Relaxed surfaces of AuCu2 (P-3m1)

Miller indices refer to the conventional cell with roughly a = 2.7 Å, c = 6.5 Å. A slab's termination, or an adsorbate's site, needn't be the most stable one. Unless it was free, the lattice is the bulk crystal's, which may come from another functional.

A (0001) slab with F added as an adsorbate (Au14Cu28F), relaxed in r2SCAN with the first 21 atoms held:
43
Lattice="-1.377 7.1551 0 -6.885 2.385 0 0 0 24.6701" pbc="T T F"
Au 0 0 5.894
Au -4.131 2.385 5.894
Au -1.377 2.385 5.894
Au -5.508 4.77 5.894
Au -2.754 4.77 5.894
Au -6.885 7.155 5.894
Au -4.131 7.155 5.894
Cu -2.754 1.59 8.09
Cu -6.885 3.975 8.09
Cu -4.131 3.975 8.09
Cu -1.377 3.975 8.09
Cu -5.508 6.36 8.09
Cu -2.754 6.36 8.09
Cu -6.885 8.745 8.09
Cu -1.377 0.795 9.978
Cu -5.508 3.18 9.978
Cu -2.754 3.18 9.978
Cu -6.885 5.565 9.978
Cu -4.131 5.565 9.978
Cu -1.377 5.565 9.978
Cu -5.508 7.95 9.978
Au 0 0 12.18
Au -4.126 2.377 12.201
Au -1.373 2.394 12.201
Au -5.514 4.768 12.175
Au -2.763 4.769 12.201
Au -6.884 7.161 12.175
Au -4.126 7.151 12.175
Cu -5.508 6.36 14.349
Cu -2.707 1.574 14.386
Cu -4.169 3.942 14.386
Cu -6.88 3.956 14.409
Cu -1.387 4.024 14.386
Cu -2.74 6.374 14.409
Cu -6.904 8.751 14.409
Cu -2.754 3.18 16.235
Cu -4.189 5.534 16.215
Cu -6.883 5.631 16.215
Cu -5.452 7.916 16.215
Cu -1.461 0.856 16.312
Cu -5.413 3.222 16.312
Cu -1.388 5.462 16.312
F 0 0 17.495

A (0001) slab with F added as an adsorbate (Au14Cu28F), relaxed in r2SCAN with the first 21 atoms held:
43
Lattice="-1.377 7.1551 0 -6.885 2.385 0 0 0 24.6701" pbc="T T F"
Au 0 0 5.894
Au -4.131 2.385 5.894
Au -1.377 2.385 5.894
Au -5.508 4.77 5.894
Au -2.754 4.77 5.894
Au -6.885 7.155 5.894
Au -4.131 7.155 5.894
Cu -2.754 1.59 8.09
Cu -6.885 3.975 8.09
Cu -4.131 3.975 8.09
Cu -1.377 3.975 8.09
Cu -5.508 6.36 8.09
Cu -2.754 6.36 8.09
Cu -6.885 8.745 8.09
Cu -1.377 0.795 9.978
Cu -5.508 3.18 9.978
Cu -2.754 3.18 9.978
Cu -6.885 5.565 9.978
Cu -4.131 5.565 9.978
Cu -1.377 5.565 9.978
Cu -5.508 7.95 9.978
Au -6.877 2.383 12.196
Au -4.131 2.384 12.162
Au -1.378 2.386 12.162
Au -2.756 4.778 12.196
Au -6.891 7.149 12.196
Au -4.13 7.156 12.162
Au -5.508 4.77 12.255
Cu -2.754 1.59 14.405
Cu -4.083 3.89 14.396
Cu -1.413 3.937 14.397
Cu -6.983 3.976 14.396
Cu -5.459 6.444 14.396
Cu -2.769 6.41 14.397
Cu -6.834 8.733 14.397
Cu -5.59 3.22 16.219
Cu -4.125 5.474 16.219
Cu -6.809 5.616 16.219
Cu -1.377 5.565 16.232
Cu -1.331 0.74 16.334
Cu -2.729 3.247 16.334
Cu -5.579 7.938 16.334
F -2.754 1.59 17.595
